Relaxed structures: Pnma LaRhO3(001) on P-4m2 AlInP2(100) [zincblende (110)]

1 cell of LaRhO3(001) on 2 of AlInP2(100), with [100] along [001]; the film is strained by +1.5% and −0.6% in the plane and −0.4% along its normal. The learned potential PET-MAD placed the film on the substrate, for up to three pairs of terminations. DFT then relaxed up to 6 Å on each side of the interface, with the rest of the substrate held and the rest of the film rigid, and the same atoms of each slab alone.

The strained slab of Pnma LaRhO3(001) alone (16 La, 48 O and 16 Rh atoms), relaxed in r2SCAN+rVV10:
80
Lattice="0 5.688 0 -7.9992 0 0 0 0 34.56" pbc="T T F"
O -7.942 4.631 6.763
O -4.239 4.653 6.779
O -2.067 2.867 7.306
La -6.09 0.054 7.585
La -2.085 5.337 7.563
Rh -4.046 2.947 7.819
Rh -0.1 2.931 7.792
O -6.06 2.545 7.98
O -0.425 1.046 8.756
O -3.676 1.086 8.769
O -0.283 3.788 9.537
O -3.562 3.897 9.459
O -6.008 5.414 9.895
La -2.003 2.333 10.33
Rh -4.011 5.584 10.419
Rh -0.014 5.567 10.414
La -6.008 2.999 10.468
O -2.01 5.67 10.947
O -7.591 1.565 11.502
O -4.413 1.583 11.501
O -7.596 4.417 12.097
O -4.392 4.427 12.108
O -2.005 2.817 12.654
La -6.002 0.209 13.079
Rh -4.008 2.706 13.168
Rh -0.006 2.707 13.167
La -2.013 5.206 13.253
O -6.007 2.603 13.684
O -3.633 0.977 14.223
O -0.421 0.993 14.236
O -0.415 3.836 14.847
O -3.626 3.826 14.854
O -6.006 5.452 15.396
La -2.011 2.362 15.828
Rh -0.008 5.549 15.911
Rh -4.007 5.551 15.912
La -6.001 3.055 15.996
O -2.006 5.662 16.427
O -7.592 1.573 16.985
O -4.388 1.588 16.971
O -7.596 4.417 17.587
O -4.392 4.427 17.598
O -2.005 2.817 18.145
La -6.002 0.209 18.57
Rh -4.008 2.706 18.659
Rh -0.006 2.707 18.658
La -2.013 5.206 18.743
O -6.007 2.603 19.175
O -3.633 0.977 19.714
O -0.421 0.993 19.726
O -3.626 3.826 20.345
O -0.415 3.836 20.338
O -6.006 5.452 20.887
La -2.011 2.362 21.319
Rh -0.008 5.549 21.402
Rh -4.007 5.551 21.403
La -6.001 3.055 21.487
O -2.006 5.662 21.917
O -7.592 1.573 22.476
O -4.388 1.588 22.461
O -7.593 4.419 23.07
O -4.411 4.417 23.075
O -1.994 2.809 23.624
La -6.003 0.164 24.098
Rh -7.995 2.721 24.163
Rh -3.993 2.718 24.164
La -1.999 5.155 24.249
O -5.995 2.57 24.69
O -3.679 0.945 25.051
O -0.361 0.973 25.073
O -3.6 3.868 25.84
O -0.374 3.876 25.836
O -5.989 5.357 26.585
Rh -3.961 0.05 26.781
Rh -0.002 0.052 26.774
La -1.976 2.443 27.014
La -5.974 2.881 26.988
O -1.986 0.025 27.25
O -7.82 1.748 27.788
O -4.133 1.743 27.795

The interface (10 Al, 10 In, 16 La, 48 O, 20 P and 16 Rh atoms), relaxed in r2SCAN+rVV10:
120
Lattice="0 5.688 0 -7.9992 0 0 0 0 53.76" pbc="T T F"
P -4.002 1.447 6.566
P -0.003 1.447 6.566
Al -6.002 2.474 7.24
Al -2.002 2.474 7.24
In -7.998 0.021 8.691
In -3.998 0.021 8.691
P -5.999 4.163 8.858
P -2 4.163 8.858
P -7.998 1.526 10.778
P -3.999 1.526 10.778
Al -5.998 2.829 10.835
Al -1.998 2.829 10.835
In -4 0 12.807
In 0 0 12.807
P -5.999 4.138 12.807
P -2 4.138 12.807
P -4 1.55 14.807
P 0 1.55 14.807
Al -5.999 2.844 14.807
Al -2 2.844 14.807
In -4 0 16.807
In 0 0 16.807
P -5.999 4.138 16.807
P -2 4.138 16.807
P -4 1.55 18.806
P 0 1.55 18.806
Al -5.999 2.844 18.806
Al -2 2.844 18.806
In -0.001 0.037 20.823
P -6.033 4.129 20.827
P -1.968 4.129 20.827
In -4 5.616 20.755
P -4.001 1.557 22.662
Al -5.964 2.807 22.829
Al -2.038 2.807 22.83
P -0.002 1.571 22.882
In -0.003 5.299 24.455
In -4.003 0.175 24.724
P -5.86 4.053 24.812
P -2.145 4.054 24.813
O -5.591 1.097 26.046
O -2.415 1.098 26.048
O -0.004 5.505 26.64
La -0.007 2.184 26.799
Rh -5.985 5.084 27.05
Rh -2.021 5.085 27.052
La -4.005 2.496 27.155
O -4.004 4.875 27.61
O -6.458 3.306 28.12
O -1.55 3.305 28.12
O -6.288 0.425 28.816
O -1.718 0.425 28.817
O -4.003 2.1 29.396
La -0.003 4.727 29.721
Rh -6.032 2.174 29.822
Rh -1.973 2.175 29.823
La -4.002 5.37 29.955
O -0.002 2.3 30.341
O -5.633 3.891 30.905
O -2.374 3.893 30.902
O -5.599 1.07 31.499
O -2.394 1.081 31.51
O -0.008 5.159 32.057
La -4.005 2.55 32.482
Rh -6.008 5.048 32.57
Rh -2.011 5.047 32.571
La -0.015 1.86 32.655
O -4.01 4.945 33.087
O -6.423 3.334 33.639
O -1.636 3.319 33.626
O -6.417 0.489 34.25
O -1.629 0.48 34.257
O -4.009 2.105 34.799
La -0.014 4.703 35.231
Rh -6.01 2.203 35.314
Rh -2.01 2.205 35.315
La -4.003 5.396 35.399
O -0.008 2.316 35.83
O -5.595 3.915 36.388
O -2.391 3.93 36.374
O -5.599 1.07 36.99
O -2.394 1.081 37.001
O -0.008 5.159 37.547
La -4.005 2.55 37.973
La -0.015 1.86 38.146
Rh -6.008 5.048 38.061
Rh -2.011 5.047 38.062
O -4.01 4.945 38.578
O -6.423 3.334 39.129
O -1.636 3.319 39.117
O -6.417 0.489 39.741
O -1.629 0.48 39.748
O -4.009 2.105 40.29
La -0.014 4.703 40.721
Rh -6.01 2.203 40.805
Rh -2.01 2.205 40.806
La -4.003 5.396 40.89
O -0.008 2.316 41.32
O -5.595 3.915 41.879
O -2.391 3.93 41.864
O -5.596 1.073 42.473
O -2.413 1.071 42.478
O -7.996 5.151 43.026
La -4.006 2.506 43.501
Rh -5.998 5.063 43.566
Rh -1.996 5.06 43.567
La -0.002 1.809 43.652
O -3.998 4.912 44.093
O -6.363 3.315 44.475
O -1.682 3.287 44.454
O -6.377 0.53 45.239
O -1.603 0.522 45.243
O -3.991 2.01 45.988
Rh -6.005 2.394 46.177
Rh -1.964 2.392 46.184
La -7.979 4.785 46.417
La -3.977 5.222 46.391
O -7.989 2.367 46.653
O -5.823 4.089 47.191
O -2.136 4.084 47.198
